Relaxed structures from a DFT study of the bcc W(110) / 7 F atoms per nm² / fcc Cu(111) junction

They can include metastable forms and reference structures, such as a clean host or a free molecule. Learned potentials proposed many of the starting structures, and made any amorphous part.

The stack (Cu81F7W70), relaxed in r2SCAN under constraints:
158
Lattice="8.8612 0 0 -2.2153 11.2349 0 0 0 33" pbc="T T F"
W 2.215 0 6.5
W 6.646 0 6.5
W 0 1.605 6.5
W 4.431 1.605 6.5
W 2.215 3.21 6.5
W 6.646 3.21 6.5
W 0 4.815 6.5
W 4.431 4.815 6.5
W 2.215 6.42 6.5
W 6.646 6.42 6.5
W 0 8.025 6.5
W 4.431 8.025 6.5
W 2.215 9.63 6.5
W 6.646 9.63 6.5
W 0 0 8.741
W 4.431 0 8.741
W 2.215 1.605 8.741
W 6.646 1.605 8.741
W 0 3.21 8.741
W 4.431 3.21 8.741
W 2.215 4.815 8.741
W 6.646 4.815 8.741
W 0 6.42 8.741
W 4.431 6.42 8.741
W 2.215 8.025 8.741
W 6.646 8.025 8.741
W 0 9.63 8.741
W 4.431 9.63 8.741
W 2.222 0 11.008
W 6.645 0.004 11.004
W -0.007 1.599 11
W 4.43 1.6 11.001
W 2.207 3.202 10.986
W 6.644 3.2 10.988
W -0.001 4.811 10.972
W 4.424 4.809 10.971
W 2.215 6.42 10.968
W 6.646 6.419 10.968
W 0.001 8.033 10.98
W 4.436 8.029 10.972
W 2.215 9.636 10.994
W 6.659 9.635 10.99
W 2.203 1.601 13.247
W -0.012 3.207 13.228
W 4.419 3.205 13.219
W 2.206 4.81 13.201
W 6.639 4.811 13.194
W -0.006 6.428 13.193
W 4.432 6.414 13.178
W 2.219 8.023 13.2
W 6.651 8.028 13.207
W 4.448 9.626 13.209
W 0.007 0.007 13.255
W 4.438 0.002 13.291
W 6.63 1.594 13.278
W 0.008 9.636 13.273
W -0.014 1.673 15.441
W 2.241 3.255 15.439
W -0.029 4.842 15.385
W 4.421 4.842 15.384
W 2.186 6.413 15.389
W 6.661 6.426 15.394
W -0.011 7.971 15.44
W 4.414 7.98 15.385
W 2.299 9.551 15.429
W 2.186 0.01 15.47
W 4.355 1.703 15.477
W 6.636 3.29 15.461
W 6.578 9.558 15.467
W 4.491 11.136 15.46
F 0.777 9.563 16.846
F 7.756 0.833 17.039
F 5.693 2.041 17.019
F -1.324 10.66 17.018
F 3.162 10.764 17.022
F 3.308 0.807 17.083
F 1.24 2.071 17.075
Cu 2.189 4.98 17.522
Cu 6.632 4.993 17.539
Cu 0.088 6.377 17.516
Cu 4.55 6.372 17.499
Cu 6.805 7.749 17.547
Cu 2.434 7.671 17.586
Cu -0.156 3.728 17.659
Cu 4.298 3.76 17.671
Cu 4.686 9.003 17.682
Cu 3.094 1.338 19.625
Cu 7.522 1.354 19.637
Cu 0.798 5.065 19.596
Cu 5.231 5.072 19.606
Cu 3.034 6.326 19.587
Cu 7.469 6.351 19.565
Cu 0.847 7.595 19.581
Cu 5.289 7.602 19.608
Cu -1.341 8.847 19.646
Cu 0.888 0.092 19.67
Cu 5.325 0.076 19.658
Cu 0.837 2.585 19.674
Cu 5.268 2.579 19.678
Cu 3 3.821 19.679
Cu 7.428 3.831 19.681
Cu 3.096 8.842 19.657
Cu 0.882 10.069 19.664
Cu 5.338 10.106 19.722
Cu 3.84 0.089 21.687
Cu 8.276 0.103 21.714
Cu 1.627 1.344 21.691
Cu 6.055 1.334 21.692
Cu 3.822 2.59 21.704
Cu 8.252 2.597 21.707
Cu 1.595 3.85 21.715
Cu 6.024 3.845 21.718
Cu -0.616 5.098 21.692
Cu 3.814 5.092 21.697
Cu 1.604 6.323 21.674
Cu 6.038 6.324 21.67
Cu -0.598 7.565 21.681
Cu 3.833 7.56 21.694
Cu 1.62 8.81 21.692
Cu 6.055 8.809 21.719
Cu -0.593 10.068 21.7
Cu 3.838 10.065 21.719
Cu 2.38 0.079 23.754
Cu 6.811 0.079 23.754
Cu 0.165 1.328 23.754
Cu 4.596 1.328 23.754
Cu 2.38 2.576 23.754
Cu 6.811 2.576 23.754
Cu 0.165 3.824 23.754
Cu 4.596 3.824 23.754
Cu 2.38 5.073 23.754
Cu 6.811 5.073 23.754
Cu 0.165 6.321 23.754
Cu 4.596 6.321 23.754
Cu 2.38 7.569 23.754
Cu 6.811 7.569 23.754
Cu 0.165 8.818 23.754
Cu 4.596 8.818 23.754
Cu 2.38 10.066 23.754
Cu 6.811 10.066 23.754
Cu 0.932 0.079 25.819
Cu 5.363 0.079 25.819
Cu 3.147 1.328 25.819
Cu 7.578 1.328 25.819
Cu 0.932 2.576 25.819
Cu 5.363 2.576 25.819
Cu 3.147 3.824 25.819
Cu 7.578 3.824 25.819
Cu 0.932 5.073 25.819
Cu 5.363 5.073 25.819
Cu 3.147 6.321 25.819
Cu 7.578 6.321 25.819
Cu 0.932 7.569 25.819
Cu 5.363 7.569 25.819
Cu -1.283 8.818 25.819
Cu 3.147 8.818 25.819
Cu 0.932 10.066 25.819
Cu 5.363 10.066 25.819

The stack (Cu81F7W70), relaxed in r2SCAN under constraints:
158
Lattice="8.8612 0 0 -2.2153 11.2349 0 0 0 33" pbc="T T F"
W 2.215 0 6.5
W 6.646 0 6.5
W 0 1.605 6.5
W 4.431 1.605 6.5
W 2.215 3.21 6.5
W 6.646 3.21 6.5
W 0 4.815 6.5
W 4.431 4.815 6.5
W 2.215 6.42 6.5
W 6.646 6.42 6.5
W 0 8.025 6.5
W 4.431 8.025 6.5
W 2.215 9.63 6.5
W 6.646 9.63 6.5
W 0 0 8.741
W 4.431 0 8.741
W 2.215 1.605 8.741
W 6.646 1.605 8.741
W 0 3.21 8.741
W 4.431 3.21 8.741
W 2.215 4.815 8.741
W 6.646 4.815 8.741
W 0 6.42 8.741
W 4.431 6.42 8.741
W 2.215 8.025 8.741
W 6.646 8.025 8.741
W 0 9.63 8.741
W 4.431 9.63 8.741
W 2.21 0.009 10.986
W 6.64 0.01 10.988
W -0.005 1.611 11
W 4.428 1.61 11.001
W 2.22 3.21 11.008
W 6.647 3.208 11.004
W 0.011 4.81 10.99
W 4.431 4.809 10.993
W 2.217 6.413 10.98
W 6.65 6.416 10.973
W 0.001 8.026 10.969
W 4.429 8.026 10.968
W 2.211 9.634 10.973
W 6.643 9.636 10.971
W 4.42 0.004 13.22
W 8.848 0.006 13.224
W 6.662 4.818 13.209
W 0.003 6.419 13.205
W 4.434 6.42 13.201
W 2.211 8.017 13.194
W 6.645 8.032 13.179
W -0.006 9.635 13.2
W 4.421 9.635 13.194
W 2.203 1.611 13.251
W 6.632 1.616 13.274
W 0.007 3.205 13.258
W 4.437 3.207 13.286
W 2.224 4.81 13.269
W -0.021 1.543 15.445
W 4.504 4.897 15.426
W 2.194 6.473 15.435
W 6.633 6.465 15.382
W 0.009 8.021 15.397
W 4.408 8.029 15.384
W 2.205 9.608 15.378
W 6.624 9.602 15.386
W 0.02 11.191 15.437
W 4.362 1.503 15.473
W 2.197 3.21 15.473
W 6.7 3.307 15.46
W -0.066 4.879 15.466
W 4.438 11.164 15.454
F 2.992 4.879 16.856
F 5.694 1.163 17.022
F 7.751 2.382 17.044
F 5.377 3.681 17.023
F 0.889 3.781 17.017
F 1.243 1.155 17.067
F 3.315 2.398 17.078
Cu 0.146 6.693 17.546
Cu 2.292 8.064 17.506
Cu 6.763 8.076 17.501
Cu 4.399 9.448 17.537
Cu -0.018 9.472 17.518
Cu 4.642 6.774 17.583
Cu 6.885 5.442 17.68
Cu 2.085 10.697 17.668
Cu 6.491 10.7 17.66
Cu 3.089 1.878 19.628
Cu 7.517 1.865 19.635
Cu 0.874 5.608 19.645
Cu 7.501 6.846 19.607
Cu 3.06 6.859 19.578
Cu 0.816 8.107 19.555
Cu 5.248 8.118 19.592
Cu -1.418 9.381 19.594
Cu 3.007 9.383 19.604
Cu 0.832 0.632 19.67
Cu 5.26 0.637 19.677
Cu 0.885 3.126 19.667
Cu 5.322 3.141 19.656
Cu 7.553 4.346 19.718
Cu 3.096 4.383 19.657
Cu 5.309 5.608 19.655
Cu 0.78 10.628 19.675
Cu 5.207 10.625 19.677
Cu 3.816 0.623 21.706
Cu 8.248 0.616 21.703
Cu 1.623 1.872 21.69
Cu 6.05 1.875 21.689
Cu -0.588 3.11 21.711
Cu 3.837 3.125 21.684
Cu 1.622 4.381 21.696
Cu 6.051 4.381 21.715
Cu -0.592 5.637 21.715
Cu 3.832 5.64 21.686
Cu 1.614 6.885 21.675
Cu 6.047 6.886 21.693
Cu -0.612 8.124 21.663
Cu 3.815 8.124 21.674
Cu 1.593 9.353 21.69
Cu 6.027 9.353 21.693
Cu -0.624 10.6 21.713
Cu 3.804 10.6 21.715
Cu 2.376 0.62 23.75
Cu 6.807 0.62 23.75
Cu 0.161 1.869 23.75
Cu 4.592 1.869 23.75
Cu 2.376 3.117 23.75
Cu 6.807 3.117 23.75
Cu 0.161 4.365 23.75
Cu 4.592 4.365 23.75
Cu 2.376 5.614 23.75
Cu 6.807 5.614 23.75
Cu 0.161 6.862 23.75
Cu 4.592 6.862 23.75
Cu 2.376 8.11 23.75
Cu 6.807 8.11 23.75
Cu 0.161 9.359 23.75
Cu 4.592 9.359 23.75
Cu -2.054 10.607 23.75
Cu 2.376 10.607 23.75
Cu 0.928 0.62 25.816
Cu 5.359 0.62 25.816
Cu 3.143 1.869 25.816
Cu 7.574 1.869 25.816
Cu 0.928 3.117 25.816
Cu 5.359 3.117 25.816
Cu 3.143 4.365 25.816
Cu 7.574 4.365 25.816
Cu 0.928 5.614 25.816
Cu 5.359 5.614 25.816
Cu -1.287 6.862 25.816
Cu 3.143 6.862 25.816
Cu 0.928 8.11 25.816
Cu 5.359 8.11 25.816
Cu -1.287 9.359 25.816
Cu 3.143 9.359 25.816
Cu 0.928 10.607 25.816
Cu 5.359 10.607 25.816

The stack (Cu82F7W70), relaxed in r2SCAN under constraints:
159
Lattice="8.8612 0 0 -2.2153 11.2349 0 0 0 33" pbc="T T F"
W 2.215 0 6.5
W 6.646 0 6.5
W 0 1.605 6.5
W 4.431 1.605 6.5
W 2.215 3.21 6.5
W 6.646 3.21 6.5
W 0 4.815 6.5
W 4.431 4.815 6.5
W 2.215 6.42 6.5
W 6.646 6.42 6.5
W 0 8.025 6.5
W 4.431 8.025 6.5
W 2.215 9.63 6.5
W 6.646 9.63 6.5
W 0 0 8.741
W 4.431 0 8.741
W 2.215 1.605 8.741
W 6.646 1.605 8.741
W 0 3.21 8.741
W 4.431 3.21 8.741
W 2.215 4.815 8.741
W 6.646 4.815 8.741
W 0 6.42 8.741
W 4.431 6.42 8.741
W 2.215 8.025 8.741
W 6.646 8.025 8.741
W 0 9.63 8.741
W 4.431 9.63 8.741
W 2.219 0 11.006
W 6.644 0.007 11.003
W -0.007 1.6 11.008
W 4.433 1.598 11.005
W 2.207 3.207 10.974
W 6.648 3.201 10.986
W -0.001 4.809 10.973
W 4.425 4.81 10.967
W 2.214 6.424 10.967
W 6.647 6.419 10.966
W -0.001 8.032 10.983
W 4.435 8.029 10.968
W 2.209 9.638 10.997
W 6.656 9.639 10.993
W 2.207 1.605 13.236
W -0.014 3.209 13.235
W 4.436 3.218 13.195
W 2.205 4.821 13.187
W 6.65 4.809 13.191
W -0.002 6.426 13.201
W 4.433 6.418 13.176
W 2.213 8.024 13.204
W 6.653 8.021 13.198
W 4.439 9.623 13.194
W 0.01 0.01 13.267
W 6.645 1.594 13.31
W 0.005 9.648 13.289
W 2.218 11.232 13.292
W 2.236 3.302 15.372
W -0.016 4.819 15.421
W 4.45 4.867 15.378
W 2.211 6.419 15.406
W 6.681 6.403 15.396
W 4.445 7.967 15.374
W 2.272 9.533 15.439
W 6.577 9.53 15.435
W 4.469 11.075 15.437
W 2.236 0.189 15.5
W 4.368 1.776 15.477
W 6.648 3.302 15.475
W 0.022 7.908 15.457
W 0.021 1.629 15.552
F 0.613 9.675 16.763
F 7.638 0.746 17.031
F 5.693 2.088 17.006
F 3.508 0.752 17.075
F 3.228 10.685 17.065
F 1.124 0.681 17.198
F -1.835 9.7 17.361
Cu 4.108 6.334 17.541
Cu -0.442 3.627 17.64
Cu 1.818 4.989 17.553
Cu 6.281 4.984 17.577
Cu -0.363 6.339 17.577
Cu 6.274 7.63 17.606
Cu 3.955 3.763 17.66
Cu 1.874 7.563 17.679
Cu 1.757 2.568 17.848
Cu 4.031 8.811 17.798
Cu 7.03 6.303 19.643
Cu 7.047 1.298 19.74
Cu 4.82 2.534 19.735
Cu 7.012 3.781 19.694
Cu 0.37 5.023 19.657
Cu 4.818 5.024 19.659
Cu 2.602 6.282 19.678
Cu 0.375 7.544 19.678
Cu 4.831 7.544 19.712
Cu 7.049 8.795 19.748
Cu 4.845 0.031 19.766
Cu 0.415 0.063 19.771
Cu 2.635 1.29 19.797
Cu 0.347 2.543 19.805
Cu 2.602 3.788 19.754
Cu 2.588 8.784 19.775
Cu 0.415 10.025 19.771
Cu 4.837 10.038 19.798
Cu 3.377 0.036 21.801
Cu 7.805 0.05 21.797
Cu 1.159 1.302 21.812
Cu 5.588 1.295 21.782
Cu 3.378 2.555 21.811
Cu 7.785 2.556 21.804
Cu 1.153 3.809 21.803
Cu 5.584 3.8 21.778
Cu 3.373 5.048 21.77
Cu 7.798 5.044 21.758
Cu 1.152 6.275 21.757
Cu 5.588 6.276 21.757
Cu -1.059 7.517 21.773
Cu 3.377 7.516 21.792
Cu 1.15 8.757 21.797
Cu 5.593 8.766 21.805
Cu -1.06 10.025 21.79
Cu 3.372 10.019 21.814
Cu 1.923 0.035 23.844
Cu 6.353 0.035 23.844
Cu 4.138 1.283 23.844
Cu 8.569 1.283 23.844
Cu 1.923 2.531 23.844
Cu 6.353 2.531 23.844
Cu -0.293 3.78 23.844
Cu 4.138 3.78 23.844
Cu 1.923 5.028 23.844
Cu 6.353 5.028 23.844
Cu -0.293 6.276 23.844
Cu 4.138 6.276 23.844
Cu 1.923 7.525 23.844
Cu 6.353 7.525 23.844
Cu -0.293 8.773 23.844
Cu 4.138 8.773 23.844
Cu 1.923 10.021 23.844
Cu 6.353 10.021 23.844
Cu 0.474 0.035 25.91
Cu 4.905 0.035 25.91
Cu 2.69 1.283 25.91
Cu 7.12 1.283 25.91
Cu 0.474 2.531 25.91
Cu 4.905 2.531 25.91
Cu 2.69 3.78 25.91
Cu 7.12 3.78 25.91
Cu 0.474 5.028 25.91
Cu 4.905 5.028 25.91
Cu 2.69 6.276 25.91
Cu 7.12 6.276 25.91
Cu 0.474 7.525 25.91
Cu 4.905 7.525 25.91
Cu 2.69 8.773 25.91
Cu 7.12 8.773 25.91
Cu 0.474 10.021 25.91
Cu 4.905 10.021 25.91

The stack (Cu81F7W70), relaxed in r2SCAN under constraints:
158
Lattice="8.8612 0 0 -2.2153 11.2349 0 0 0 33" pbc="T T F"
W 2.215 0 6.5
W 6.646 0 6.5
W 0 1.605 6.5
W 4.431 1.605 6.5
W 2.215 3.21 6.5
W 6.646 3.21 6.5
W 0 4.815 6.5
W 4.431 4.815 6.5
W 2.215 6.42 6.5
W 6.646 6.42 6.5
W 0 8.025 6.5
W 4.431 8.025 6.5
W 2.215 9.63 6.5
W 6.646 9.63 6.5
W 0 0 8.741
W 4.431 0 8.741
W 2.215 1.605 8.741
W 6.646 1.605 8.741
W 0 3.21 8.741
W 4.431 3.21 8.741
W 2.215 4.815 8.741
W 6.646 4.815 8.741
W 0 6.42 8.741
W 4.431 6.42 8.741
W 2.215 8.025 8.741
W 6.646 8.025 8.741
W 0 9.63 8.741
W 4.431 9.63 8.741
W 2.216 0.001 10.968
W 6.646 0 10.968
W 0.001 1.614 10.979
W 4.436 1.61 10.971
W 2.214 3.219 10.993
W 6.659 3.217 10.989
W 0.007 4.818 11.007
W 4.428 4.821 11.002
W 2.214 6.418 11.003
W 6.639 6.417 11.001
W -0.008 8.019 10.987
W 4.428 8.017 10.99
W 2.209 9.625 10.972
W 6.645 9.627 10.973
W 8.855 0.01 13.192
W 2.221 1.604 13.196
W 6.652 1.611 13.206
W 4.448 3.208 13.202
W 6.654 4.826 13.249
W 2.204 8.022 13.223
W 6.634 8.025 13.232
W -0.008 9.626 13.203
W 4.425 9.628 13.195
W 2.219 11.23 13.179
W 0.01 3.22 13.271
W 2.222 4.821 13.292
W -0.013 6.42 13.252
W 4.416 6.412 13.28
W 2.193 0 15.382
W 6.668 0.014 15.399
W -0.003 1.552 15.437
W 4.422 1.568 15.384
W 2.302 3.127 15.418
W 4.494 4.727 15.442
W 2.215 9.663 15.384
W 6.622 9.664 15.387
W 6.581 3.148 15.452
W -0.035 4.841 15.465
W 2.139 6.529 15.495
W 6.631 6.496 15.459
W 0.025 8.074 15.451
W 4.422 8.103 15.468
F 0.778 3.136 16.833
F 7.544 4.209 17.018
F 3.151 4.363 16.993
F 5.544 5.617 17.042
F 3.47 6.871 17.041
F 1.086 5.601 17.082
F -0.996 6.886 17.106
Cu 6.682 1.376 17.546
Cu -0.164 9.828 17.513
Cu 4.287 9.832 17.533
Cu 2.194 11.207 17.493
Cu 6.583 11.213 17.521
Cu 2.304 1.257 17.59
Cu 4.574 2.616 17.684
Cu 1.954 8.588 17.661
Cu 6.384 8.556 17.651
Cu 1.387 -0.001 19.573
Cu 8.045 1.236 19.603
Cu 3.621 1.265 19.63
Cu 1.358 2.485 19.642
Cu 7.987 3.729 19.633
Cu 5.738 4.962 19.63
Cu -0.896 8.72 19.643
Cu 3.532 8.719 19.643
Cu 1.353 9.974 19.596
Cu 5.784 9.953 19.6
Cu 3.615 11.23 19.579
Cu 5.837 2.487 19.696
Cu 3.545 3.734 19.677
Cu 1.318 4.985 19.663
Cu -0.92 6.233 19.661
Cu 3.513 6.237 19.676
Cu 1.291 7.471 19.718
Cu 5.718 7.459 19.719
Cu 2.118 1.223 21.695
Cu 6.553 1.218 21.706
Cu -0.11 2.474 21.693
Cu 4.33 2.475 21.728
Cu 2.097 3.723 21.704
Cu 6.541 3.729 21.71
Cu -0.121 4.977 21.684
Cu 4.316 4.981 21.696
Cu 2.091 6.223 21.714
Cu 6.52 6.22 21.702
Cu -0.138 7.48 21.724
Cu 4.294 7.482 21.727
Cu 2.097 8.732 21.721
Cu 6.529 8.731 21.72
Cu -0.103 9.977 21.686
Cu 4.328 9.974 21.692
Cu 2.121 11.217 21.674
Cu 6.553 11.212 21.679
Cu 0.653 1.224 23.758
Cu 5.084 1.224 23.758
Cu 2.868 2.472 23.758
Cu 7.299 2.472 23.758
Cu 0.653 3.721 23.758
Cu 5.084 3.721 23.758
Cu 2.868 4.969 23.758
Cu 7.299 4.969 23.758
Cu 0.653 6.217 23.758
Cu 5.084 6.217 23.758
Cu 2.868 7.466 23.758
Cu 7.299 7.466 23.758
Cu 0.653 8.714 23.758
Cu 5.084 8.714 23.758
Cu -1.562 9.962 23.758
Cu 2.868 9.962 23.758
Cu 0.653 11.211 23.758
Cu 5.084 11.211 23.758
Cu 3.635 1.224 25.823
Cu 8.066 1.224 25.823
Cu 1.42 2.472 25.823
Cu 5.85 2.472 25.823
Cu 3.635 3.721 25.823
Cu 8.066 3.721 25.823
Cu 1.42 4.969 25.823
Cu 5.85 4.969 25.823
Cu -0.795 6.217 25.823
Cu 3.635 6.217 25.823
Cu 1.42 7.466 25.823
Cu 5.85 7.466 25.823
Cu -0.795 8.714 25.823
Cu 3.635 8.714 25.823
Cu 1.42 9.962 25.823
Cu 5.85 9.962 25.823
Cu -0.795 11.211 25.823
Cu 3.635 11.211 25.823

The stack (Cu82F7W69), relaxed in r2SCAN under constraints:
158
Lattice="8.8612 0 0 -2.2153 11.2349 0 0 0 33" pbc="T T F"
W 2.215 0 6.5
W 6.646 0 6.5
W 0 1.605 6.5
W 4.431 1.605 6.5
W 2.215 3.21 6.5
W 6.646 3.21 6.5
W 0 4.815 6.5
W 4.431 4.815 6.5
W 2.215 6.42 6.5
W 6.646 6.42 6.5
W 0 8.025 6.5
W 4.431 8.025 6.5
W 2.215 9.63 6.5
W 6.646 9.63 6.5
W 0 0 8.741
W 4.431 0 8.741
W 2.215 1.605 8.741
W 6.646 1.605 8.741
W 0 3.21 8.741
W 4.431 3.21 8.741
W 2.215 4.815 8.741
W 6.646 4.815 8.741
W 0 6.42 8.741
W 4.431 6.42 8.741
W 2.215 8.025 8.741
W 6.646 8.025 8.741
W 0 9.63 8.741
W 4.431 9.63 8.741
W 0 1.594 10.991
W 4.429 1.601 10.973
W 2.217 3.207 10.975
W 6.644 3.209 10.967
W -0.002 4.818 10.971
W 4.43 4.82 10.97
W 2.213 6.425 10.974
W 6.649 6.432 10.992
W 0.002 8.032 10.992
W 4.43 8.033 10.99
W 2.213 9.63 11.001
W 6.65 9.631 11.01
W 0.002 11.23 10.989
W 4.431 11.228 10.992
W 2.225 1.618 13.21
W 6.645 1.601 13.208
W 0.005 3.213 13.19
W 4.437 3.208 13.193
W 2.218 4.825 13.192
W 6.653 4.805 13.191
W 0.01 6.413 13.213
W 4.432 6.42 13.207
W 2.219 8.038 13.221
W 2.214 11.225 13.221
W 0.021 0 13.267
W 6.662 8.025 13.267
W -0.014 9.631 13.285
W 4.457 9.629 13.274
W 6.628 0.114 15.427
W 4.45 1.61 15.424
W 0.008 1.668 15.434
W 2.209 3.229 15.401
W 6.678 3.237 15.399
W -0.004 4.799 15.398
W 4.461 4.788 15.404
W 2.244 6.415 15.423
W 6.647 6.359 15.436
W 4.415 7.914 15.429
W 2.288 0.064 15.473
W 0.076 7.959 15.468
W 2.217 9.632 15.486
F 4.109 9.631 16.697
F 8.153 0.196 16.76
F 5.943 7.836 16.759
F -0.55 8.394 17.23
F -0.555 10.832 17.221
Cu 4.127 3.309 17.537
Cu 1.908 4.729 17.529
F 1.784 9.615 17.485
Cu 1.931 2.022 17.616
Cu 6.297 2.015 17.644
Cu -0.301 3.313 17.553
Cu 6.349 4.703 17.56
Cu -0.282 6.019 17.611
Cu 4.085 5.998 17.651
Cu 4.188 0.676 17.764
Cu 1.992 7.356 17.765
F 6.26 9.63 18.501
Cu 1.157 3.385 19.616
Cu 3.37 4.622 19.649
Cu 7.8 4.651 19.62
Cu 3.357 2.119 19.672
Cu 7.79 2.17 19.675
Cu 5.583 3.387 19.653
Cu 1.147 5.899 19.67
Cu 5.573 5.858 19.674
Cu 5.485 8.286 19.735
Cu 5.486 10.976 19.734
Cu 1.126 0.925 19.76
Cu 5.555 0.893 19.759
Cu -1.087 7.097 19.763
Cu 3.341 7.13 19.764
Cu 1.107 8.362 19.839
Cu -1.02 9.628 19.75
Cu 3.283 9.63 19.769
Cu 1.106 10.891 19.837
Cu 2.574 3.397 21.739
Cu 0.36 4.624 21.733
Cu 2.568 0.918 21.805
Cu 7.015 0.907 21.773
Cu 0.355 2.161 21.772
Cu 4.783 2.162 21.779
Cu 7.004 3.403 21.753
Cu 4.786 4.625 21.758
Cu 2.569 5.863 21.778
Cu 7 5.862 21.771
Cu 0.354 7.107 21.807
Cu 4.8 7.115 21.77
Cu 2.585 8.374 21.814
Cu 6.999 8.373 21.774
Cu 0.335 9.629 21.805
Cu 4.793 9.629 21.774
Cu -1.862 10.885 21.777
Cu 2.585 10.886 21.813
Cu 4.019 0.9 23.833
Cu 8.45 0.9 23.833
Cu 1.804 2.148 23.833
Cu 6.234 2.148 23.833
Cu -0.412 3.396 23.833
Cu 4.019 3.396 23.833
Cu 1.804 4.645 23.833
Cu 6.234 4.645 23.833
Cu -0.412 5.893 23.833
Cu 4.019 5.893 23.833
Cu 1.804 7.141 23.833
Cu 6.234 7.141 23.833
Cu -0.412 8.39 23.833
Cu 4.019 8.39 23.833
Cu 1.804 9.638 23.833
Cu 6.234 9.638 23.833
Cu -0.412 10.886 23.833
Cu 4.019 10.886 23.833
Cu 1.037 0.9 25.898
Cu 5.467 0.9 25.898
Cu 3.252 2.148 25.898
Cu 7.683 2.148 25.898
Cu 1.037 3.396 25.898
Cu 5.467 3.396 25.898
Cu 3.252 4.645 25.898
Cu 7.683 4.645 25.898
Cu 1.037 5.893 25.898
Cu 5.467 5.893 25.898
Cu -1.179 7.141 25.898
Cu 3.252 7.141 25.898
Cu 1.037 8.39 25.898
Cu 5.467 8.39 25.898
Cu -1.179 9.638 25.898
Cu 3.252 9.638 25.898
Cu 1.037 10.886 25.898
Cu 5.467 10.886 25.898

The stack (Cu83F7W70), relaxed in r2SCAN under constraints:
160
Lattice="8.8612 0 0 -2.2153 11.2349 0 0 0 33" pbc="T T F"
W 2.215 0 6.5
W 6.646 0 6.5
W 0 1.605 6.5
W 4.431 1.605 6.5
W 2.215 3.21 6.5
W 6.646 3.21 6.5
W 0 4.815 6.5
W 4.431 4.815 6.5
W 2.215 6.42 6.5
W 6.646 6.42 6.5
W 0 8.025 6.5
W 4.431 8.025 6.5
W 2.215 9.63 6.5
W 6.646 9.63 6.5
W 0 0 8.741
W 4.431 0 8.741
W 2.215 1.605 8.741
W 6.646 1.605 8.741
W 0 3.21 8.741
W 4.431 3.21 8.741
W 2.215 4.815 8.741
W 6.646 4.815 8.741
W 0 6.42 8.741
W 4.431 6.42 8.741
W 2.215 8.025 8.741
W 6.646 8.025 8.741
W 0 9.63 8.741
W 4.431 9.63 8.741
W 2.216 0.005 10.976
W 6.647 0.01 10.976
W 0.001 1.607 10.98
W 4.431 1.61 10.992
W 2.222 3.211 11.005
W 6.638 3.213 11.005
W -0.002 4.813 10.994
W 4.431 4.808 11.007
W 2.216 6.411 10.992
W 6.645 6.411 10.99
W 0.004 8.02 10.974
W 4.428 8.03 10.962
W 2.217 9.631 10.972
W 6.645 9.628 10.968
W 4.434 0.007 13.217
W 2.229 1.595 13.223
W 6.636 1.6 13.23
W -0.001 3.225 13.224
W -0.001 6.416 13.242
W 4.433 6.417 13.221
W 2.205 8.028 13.204
W 6.659 8.028 13.196
W 0.005 9.629 13.19
W 4.431 9.63 13.188
W -2.212 11.229 13.192
W 4.433 3.213 13.32
W 2.192 4.801 13.262
W 6.663 4.8 13.27
W 4.416 5 15.34
W 0.01 1.509 15.383
W 2.194 6.515 15.434
W 6.669 6.514 15.446
W -0.003 8.025 15.44
W 4.444 8.098 15.374
W 2.219 9.632 15.406
W 6.657 9.608 15.411
W 0.039 11.174 15.402
W 4.409 11.19 15.402
W 2.119 3.087 15.469
W 6.758 3.095 15.491
W 0.007 4.761 15.507
W 4.436 1.546 15.555
F 5.771 5.28 16.884
F 3.192 5.458 16.979
F 5.613 2.713 17.112
F 3.338 2.802 17.056
F 1.254 4.151 17.087
F 7.729 4.065 17.165
Cu 4.426 9.629 17.548
Cu 2.135 8.228 17.579
Cu 6.661 8.232 17.603
Cu -0.019 9.609 17.552
Cu 2.185 10.978 17.614
Cu 6.633 10.989 17.571
Cu 2.125 0.974 17.748
Cu -0.047 6.83 17.651
Cu 6.679 0.925 17.813
Cu 4.392 7.176 17.824
Cu -0.042 2.224 17.903
F 4.46 4.407 18.702
Cu 7.43 7.034 19.725
Cu 0.74 8.275 19.658
Cu 2.969 9.524 19.651
Cu -1.453 9.553 19.673
Cu 0.762 10.79 19.691
Cu 5.206 10.786 19.739
Cu 5.195 0.742 19.803
Cu 0.771 0.817 19.8
Cu 7.497 4.54 19.804
Cu 0.77 5.812 19.799
Cu 5.272 5.88 19.835
Cu 2.945 7.072 19.807
Cu 5.22 8.326 19.756
Cu 2.996 2.015 19.863
Cu 7.455 2.031 19.907
Cu 5.322 3.151 19.896
Cu 0.799 3.297 19.902
Cu 2.879 4.557 19.877
Cu -0.68 5.809 21.849
Cu 5.987 7.06 21.84
Cu -0.663 8.301 21.81
Cu 3.764 8.3 21.833
Cu 1.547 9.529 21.781
Cu 5.991 9.539 21.819
Cu 3.77 10.746 21.834
Cu -0.661 10.766 21.817
Cu 3.763 0.769 21.86
Cu 8.207 0.764 21.884
Cu 1.55 2.03 21.891
Cu 5.975 2.008 21.89
Cu 3.762 3.291 21.877
Cu 8.182 3.299 21.896
Cu 5.984 4.546 21.857
Cu 1.544 4.561 21.883
Cu 3.766 5.81 21.861
Cu 1.536 7.062 21.852
Cu 2.316 0.787 23.91
Cu 6.747 0.787 23.91
Cu 0.101 2.036 23.91
Cu 4.532 2.036 23.91
Cu 2.316 3.284 23.91
Cu 6.747 3.284 23.91
Cu 0.101 4.532 23.91
Cu 4.532 4.532 23.91
Cu 2.316 5.781 23.91
Cu 6.747 5.781 23.91
Cu 0.101 7.029 23.91
Cu 4.532 7.029 23.91
Cu 2.316 8.277 23.91
Cu 6.747 8.277 23.91
Cu 0.101 9.526 23.91
Cu 4.532 9.526 23.91
Cu -2.114 10.774 23.91
Cu 2.316 10.774 23.91
Cu 0.868 0.787 25.975
Cu 5.299 0.787 25.975
Cu 3.083 2.036 25.975
Cu 7.514 2.036 25.975
Cu 0.868 3.284 25.975
Cu 5.299 3.284 25.975
Cu 3.083 4.532 25.975
Cu 7.514 4.532 25.975
Cu 0.868 5.781 25.975
Cu 5.299 5.781 25.975
Cu -1.347 7.029 25.975
Cu 3.083 7.029 25.975
Cu 0.868 8.277 25.975
Cu 5.299 8.277 25.975
Cu -1.347 9.526 25.975
Cu 3.083 9.526 25.975
Cu 0.868 10.774 25.975
Cu 5.299 10.774 25.975
